Relaxed structures: Fm-3m Al(110) on I41/a SrMoO4(112)

10 cells of Al(110) on 2 of SrMoO4(112), with [001] along [1-10]; the film is strained by +0.4% and −4.2% in the plane and +2.4% along its normal. The learned potential PET-MAD placed the film on the substrate, for up to three pairs of terminations. DFT then relaxed up to 6 Å on each side of the interface, with the rest of the substrate held and the rest of the film rigid, and the same atoms of each slab alone.

The interface (Al90Mo24O96Sr24), relaxed in r2SCAN+rVV10:
234
Lattice="0 7.625 0 -14.1271 0 0 0 0 46.08" pbc="T T F"
O -13.605 5.955 6.915
O -6.541 5.955 6.915
O -9.768 6.235 7.751
O -2.704 6.235 7.751
O -11.919 0.473 7.978
O -4.855 0.473 7.978
O -9.291 1.513 8.219
O -2.228 1.513 8.219
Mo -10.315 0.066 8.557
Mo -3.252 0.066 8.557
Mo -13.809 5.645 8.57
Mo -6.746 5.645 8.57
Sr -13.898 1.754 8.711
Sr -6.835 1.754 8.711
Sr -10.178 3.903 8.667
Sr -3.115 3.903 8.667
O -7.735 4.139 8.694
O -0.671 4.139 8.694
O -12.213 5.221 9.266
O -5.149 5.221 9.266
O -7.42 7.095 9.405
O -0.356 7.095 9.405
O -11.726 2.352 10.059
O -4.662 2.352 10.059
O -10.335 7.341 10.316
O -3.272 7.341 10.316
O -7.638 2.347 10.984
O -0.574 2.347 10.984
O -9.81 4.214 11.12
O -2.746 4.214 11.12
O -7.197 5.218 11.578
O -0.134 5.218 11.578
Mo -11.756 1.927 11.784
Mo -4.692 1.927 11.784
Mo -8.228 3.8 11.814
Mo -1.164 3.8 11.814
Sr -11.761 5.748 11.771
Sr -4.697 5.748 11.771
Sr -8.248 7.59 11.795
Sr -1.184 7.59 11.795
O -12.783 0.491 11.98
O -5.72 0.491 11.98
O -10.161 1.57 12.479
O -3.098 1.57 12.479
O -12.393 3.344 12.638
O -5.33 3.344 12.638
O -9.656 6.08 13.276
O -2.592 6.08 13.276
O -8.28 3.452 13.545
O -1.217 3.452 13.545
O -12.607 6.187 14.182
O -5.543 6.187 14.182
O -7.774 0.361 14.334
O -0.711 0.361 14.334
O -12.217 1.438 14.79
O -5.154 1.438 14.79
Mo -13.237 0 15.015
Mo -6.173 0 15.015
Sr -9.705 1.906 15.015
Sr -2.642 1.906 15.015
Sr -13.237 3.812 15.015
Sr -6.173 3.812 15.015
Mo -9.705 5.719 15.015
Mo -2.642 5.719 15.015
O -10.725 4.281 15.24
O -3.661 4.281 15.24
O -8.104 5.358 15.696
O -1.04 5.358 15.696
O -10.335 7.156 15.848
O -3.272 7.156 15.848
O -7.598 2.267 16.485
O -0.535 2.267 16.485
O -13.286 7.264 16.754
O -6.222 7.264 16.754
O -10.549 2.375 17.392
O -3.485 2.375 17.392
O -12.78 4.173 17.543
O -5.717 4.173 17.543
O -10.159 5.25 17.999
O -3.096 5.25 17.999
Sr -11.179 0 18.225
Sr -4.116 0 18.225
Mo -7.647 1.906 18.225
Mo -0.584 1.906 18.225
Mo -11.179 3.812 18.225
Mo -4.116 3.812 18.225
Sr -7.647 5.719 18.225
Sr -0.584 5.719 18.225
O -8.667 0.469 18.45
O -1.604 0.469 18.45
O -13.11 1.545 18.906
O -6.046 1.545 18.906
O -8.277 3.344 19.057
O -1.214 3.344 19.057
O -12.604 6.08 19.695
O -5.54 6.08 19.695
O -11.228 3.452 19.964
O -4.165 3.452 19.964
O -8.47 6.171 20.568
O -3.631 0.401 20.746
O -1.386 6.239 20.728
O -10.709 0.356 20.751
O -8.098 1.428 21.186
O -1.032 1.468 21.252
Sr -12.629 1.912 21.428
Sr -5.568 1.913 21.372
Sr -9.127 3.816 21.371
Sr -2.048 3.846 21.433
Mo -5.55 5.734 21.436
Mo -12.645 5.752 21.447
Mo -9.099 7.607 21.404
Mo -2.07 0.053 21.511
O -6.561 4.286 21.738
O -13.64 4.306 21.796
O -11.042 5.384 22.1
O -3.928 5.441 22.102
O -6.188 7.184 22.221
O -13.25 7.187 22.298
O -10.546 2.346 22.901
O -3.507 2.417 22.912
O -9.134 7.217 23.13
O -2.188 7.521 23.317
O -6.4 2.27 23.661
O -13.332 2.337 23.814
O -8.618 4.304 23.774
O -1.503 4.4 23.903
Mo -7.001 3.807 24.333
O -5.951 5.255 24.316
Mo -3.446 1.629 24.511
Mo -14.014 3.859 24.47
O -12.996 5.339 24.538
Sr -6.888 0.003 24.573
Mo -10.461 1.811 24.594
Sr -10.575 5.648 24.607
Sr -14.065 0.101 24.663
Sr -3.551 5.462 24.686
O -4.418 0.183 24.924
O -11.501 0.399 24.858
O -8.856 1.384 25.081
O -1.833 1.765 25.523
O -4.214 2.976 25.638
O -10.803 3.198 25.773
O -7.247 3.47 26.052
O -14.102 3.421 26.308
Al -1.59 2.614 27.135
Al -4.524 2.926 27.423
Al -10.333 3.086 27.608
Al -7.456 3.014 27.755
Al -13.077 3.063 27.807
Al -10.223 6.733 27.848
Al -1.748 6.713 27.752
Al -4.57 6.751 27.82
Al -13.051 6.693 27.852
Al -7.407 6.709 27.851
Al -3.09 4.63 28.915
Al -11.653 1.121 29.036
Al -8.854 1.134 29.023
Al -5.971 1.143 28.99
Al -3.15 1.154 29.006
Al -0.355 1.125 29.051
Al -5.901 4.756 29.078
Al -11.644 4.826 29.196
Al -8.831 4.805 29.163
Al -0.398 4.792 29.206
Al -4.554 6.753 30.538
Al -1.788 6.773 30.54
Al -10.237 2.922 30.626
Al -7.384 2.923 30.612
Al -4.554 2.925 30.596
Al -1.772 2.917 30.639
Al -13.073 6.792 30.592
Al -10.227 6.795 30.596
Al -7.376 6.786 30.566
Al -13.064 2.918 30.65
Al -11.642 1.017 32.048
Al -8.802 1.019 32.037
Al -5.979 1.011 32.026
Al -3.175 1.008 32.034
Al -0.356 1.006 32.032
Al -11.641 4.866 32.04
Al -8.803 4.863 32.028
Al -5.98 4.862 32.016
Al -3.166 4.865 32.012
Al -0.352 4.87 32.033
Al -13.052 2.938 33.466
Al -10.227 2.938 33.466
Al -7.401 2.938 33.466
Al -4.576 2.938 33.466
Al -1.75 2.938 33.466
Al -13.052 6.75 33.466
Al -10.227 6.75 33.466
Al -7.401 6.75 33.466
Al -4.576 6.75 33.466
Al -1.75 6.75 33.466
Al -11.637 1.03 34.924
Al -8.812 1.03 34.924
Al -5.987 1.03 34.924
Al -3.161 1.03 34.924
Al -0.336 1.03 34.924
Al -11.637 4.842 34.924
Al -8.812 4.842 34.924
Al -5.987 4.842 34.924
Al -3.161 4.842 34.924
Al -0.336 4.842 34.924
Al -13.049 2.938 36.338
Al -10.224 2.938 36.338
Al -7.399 2.938 36.338
Al -4.573 2.938 36.338
Al -1.748 2.938 36.338
Al -13.049 6.75 36.338
Al -10.224 6.75 36.338
Al -7.399 6.75 36.338
Al -4.573 6.75 36.338
Al -1.748 6.75 36.338
Al -11.635 1.03 37.808
Al -8.81 1.03 37.808
Al -5.985 1.03 37.808
Al -3.159 1.03 37.808
Al -0.334 1.03 37.808
Al -11.635 4.843 37.808
Al -8.81 4.843 37.808
Al -5.985 4.843 37.808
Al -3.159 4.843 37.808
Al -0.334 4.843 37.808
Al -13.047 2.937 39.192
Al -10.222 2.937 39.192
Al -7.397 2.937 39.192
Al -4.571 2.937 39.192
Al -1.746 2.937 39.192
Al -13.047 6.75 39.192
Al -10.222 6.75 39.192
Al -7.397 6.75 39.192
Al -4.571 6.75 39.192
Al -1.746 6.75 39.192

The strained slab of Fm-3m Al(110) alone (Al90), relaxed in r2SCAN+rVV10:
90
Lattice="0 7.625 0 -14.1271 0 0 0 0 25.6" pbc="T T F"
Al -13.055 2.938 7.16
Al -10.229 2.938 7.16
Al -7.404 2.938 7.16
Al -4.579 2.938 7.16
Al -1.753 2.938 7.16
Al -13.055 6.751 7.16
Al -10.229 6.751 7.16
Al -7.404 6.751 7.16
Al -4.579 6.751 7.16
Al -1.753 6.751 7.16
Al -11.642 1.032 8.511
Al -8.817 1.032 8.511
Al -5.992 1.032 8.511
Al -3.166 1.032 8.511
Al -0.341 1.032 8.511
Al -11.642 4.845 8.511
Al -8.817 4.845 8.511
Al -5.992 4.845 8.511
Al -3.166 4.845 8.511
Al -0.341 4.845 8.511
Al -13.055 2.939 9.983
Al -10.23 2.939 9.983
Al -7.404 2.939 9.983
Al -4.579 2.939 9.983
Al -1.754 2.939 9.983
Al -13.055 6.751 9.983
Al -10.23 6.751 9.983
Al -7.404 6.751 9.983
Al -4.579 6.751 9.983
Al -1.754 6.751 9.983
Al -11.643 1.033 11.392
Al -8.818 1.033 11.392
Al -5.992 1.033 11.392
Al -3.167 1.033 11.392
Al -0.341 1.033 11.392
Al -11.643 4.845 11.392
Al -8.818 4.845 11.392
Al -5.992 4.845 11.392
Al -3.167 4.845 11.392
Al -0.341 4.845 11.392
Al -13.056 2.939 12.798
Al -10.231 2.939 12.798
Al -7.405 2.939 12.798
Al -4.58 2.939 12.798
Al -1.755 2.939 12.798
Al -13.056 6.752 12.798
Al -10.231 6.752 12.798
Al -7.405 6.752 12.798
Al -4.58 6.752 12.798
Al -1.755 6.752 12.798
Al -11.642 1.031 14.256
Al -8.816 1.031 14.256
Al -5.991 1.031 14.256
Al -3.166 1.031 14.256
Al -0.34 1.031 14.256
Al -11.642 4.844 14.256
Al -8.816 4.844 14.256
Al -5.991 4.844 14.256
Al -3.166 4.844 14.256
Al -0.34 4.844 14.256
Al -13.053 2.939 15.669
Al -10.228 2.939 15.669
Al -7.403 2.939 15.669
Al -4.577 2.939 15.669
Al -1.752 2.939 15.669
Al -13.053 6.752 15.669
Al -10.228 6.752 15.669
Al -7.403 6.752 15.669
Al -4.577 6.752 15.669
Al -1.752 6.752 15.669
Al -11.64 1.032 17.14
Al -8.814 1.032 17.14
Al -5.989 1.032 17.14
Al -3.163 1.032 17.14
Al -0.338 1.032 17.14
Al -11.64 4.844 17.14
Al -8.814 4.844 17.14
Al -5.989 4.844 17.14
Al -3.163 4.844 17.14
Al -0.338 4.844 17.14
Al -13.052 2.939 18.523
Al -10.226 2.939 18.523
Al -7.401 2.939 18.523
Al -4.575 2.939 18.523
Al -1.75 2.939 18.523
Al -13.052 6.751 18.523
Al -10.226 6.751 18.523
Al -7.401 6.751 18.523
Al -4.575 6.751 18.523
Al -1.75 6.751 18.523
